Relaxed structures: Fm-3m KI(110) on Fd-3m Ge(110)

2 cells of KI(110) on 3 of Ge(110), with [001] along [1-1-2]; the film is strained by −1.2% and −1.2% in the plane and +1.0% along its normal. The learned potential PET-MAD placed the film on the substrate, for up to three pairs of terminations. DFT then relaxed up to 6 Å on each side of the interface, with the rest of the substrate held and the rest of the film rigid, and the same atoms of each slab alone.

The interface (66 Ge, 6 H, 16 I and 16 K atoms), relaxed in r2SCAN+rVV10:
104
Lattice="4.0008 5.658 0 -8.0016 5.658 0 0 0 56" pbc="T T F"
H 0.011 1.942 7.314
H -6 5.136 7.31
H -1.999 5.136 7.31
H 2.002 5.136 7.31
H -3.99 7.6 7.314
H 0.011 7.6 7.314
Ge -3.997 2.852 8.556
Ge 0.004 2.852 8.556
Ge -1.997 4.229 8.556
Ge 2.004 4.229 8.556
Ge -3.997 8.509 8.556
Ge -1.997 9.887 8.556
Ge 0.004 1.418 10.527
Ge -5.998 5.659 10.527
Ge -1.997 5.659 10.527
Ge 2.004 5.659 10.527
Ge -3.997 7.076 10.527
Ge 0.004 7.076 10.527
Ge -3.999 2.829 12.53
Ge 0.002 2.829 12.53
Ge -5.999 4.246 12.529
Ge -1.998 4.246 12.529
Ge 2.003 4.246 12.529
Ge -3.999 8.487 12.53
Ge 0 1.415 14.53
Ge -6.001 5.658 14.53
Ge -2 5.658 14.53
Ge 2 5.658 14.53
Ge -4.001 7.072 14.53
Ge 0 7.072 14.53
Ge -4.001 2.829 16.53
Ge 0 2.829 16.53
Ge -6.001 4.244 16.53
Ge -2 4.244 16.53
Ge 2 4.244 16.53
Ge -4.001 8.487 16.53
Ge 0 1.415 18.531
Ge -6.001 5.658 18.531
Ge -2 5.658 18.531
Ge 2 5.658 18.531
Ge -4.001 7.072 18.531
Ge 0 7.072 18.531
Ge -4.001 2.829 20.531
Ge 0 2.829 20.531
Ge -6.001 4.244 20.531
Ge -2 4.244 20.531
Ge 2 4.244 20.531
Ge -4.001 8.487 20.531
Ge 0 1.415 22.532
Ge -6.001 5.658 22.532
Ge -2 5.658 22.532
Ge 2 5.658 22.532
Ge -4.001 7.072 22.532
Ge 0 7.072 22.532
Ge -0.011 2.867 24.489
Ge -5.993 4.249 24.526
Ge 2.024 4.235 24.537
Ge -2.018 4.256 24.547
Ge -3.969 8.462 24.552
Ge -0.006 8.471 24.558
Ge 0.055 1.323 26.404
Ge 1.977 5.699 26.52
Ge -5.944 5.602 26.554
Ge -2.029 5.634 26.569
Ge -4.021 7.137 26.623
Ge -0.054 7.086 26.628
Ge -0.095 3.124 27.984
Ge 2.194 3.958 28.285
Ge -4.128 3.22 28.354
Ge -1.964 4.408 28.789
Ge -6.162 4.561 28.797
Ge -3.839 8.24 28.869
I 2.311 5.25 30.851
K 0.784 2.055 31.074
I -0.722 7.896 31.119
K -3.37 5.524 31.319
K -3.23 9.387 33.346
I -1.225 3.713 33.605
K 0.793 6.519 33.748
I -5.335 6.622 33.745
K 0.743 2.315 36.133
K -3.258 5.144 36.133
I 2.743 5.144 36.133
I -1.257 7.973 36.133
I -1.257 3.73 38.637
I -5.258 6.559 38.637
K 0.743 6.559 38.637
K -3.258 9.388 38.637
K 0.743 2.315 41.14
K -3.258 5.144 41.14
I 2.743 5.144 41.14
I -1.257 7.973 41.14
I -1.257 3.73 43.644
I -5.258 6.559 43.644
K 0.743 6.559 43.644
K -3.258 9.388 43.644
I 2.746 5.153 46.139
I -1.255 7.982 46.139
K 0.75 2.321 46.182
K -3.251 5.15 46.182
K 0.738 6.561 48.524
K -3.262 9.39 48.524
I -1.255 3.731 48.638
I -5.256 6.56 48.638

The strained slab of Fm-3m KI(110) alone (16 I and 16 K atoms), relaxed in r2SCAN+rVV10:
32
Lattice="4.0008 5.658 0 -8.0016 5.658 0 0 0 30.72" pbc="T T F"
I 2.775 5.134 6.612
I -1.225 7.963 6.612
K 0.769 2.305 6.726
K -3.231 5.134 6.726
I -1.226 3.724 9.11
I -5.227 6.553 9.11
K 0.777 6.55 9.065
K -3.224 9.379 9.065
K 0.774 2.304 11.603
K -3.227 5.133 11.603
I 2.774 5.133 11.603
I -1.226 7.962 11.603
I -1.226 3.719 14.107
I -5.227 6.548 14.107
K 0.774 6.548 14.107
K -3.227 9.377 14.107
K 0.774 2.304 16.611
K -3.227 5.133 16.611
I 2.774 5.133 16.611
I -1.226 7.962 16.611
I -1.226 3.719 19.115
I -5.227 6.548 19.115
K 0.774 6.548 19.115
K -3.227 9.377 19.115
I 2.777 5.142 21.609
I -1.224 7.971 21.609
K 0.781 2.31 21.653
K -3.22 5.139 21.653
K 0.77 6.55 23.995
K -3.231 9.379 23.995
I -1.224 3.72 24.108
I -5.225 6.549 24.108
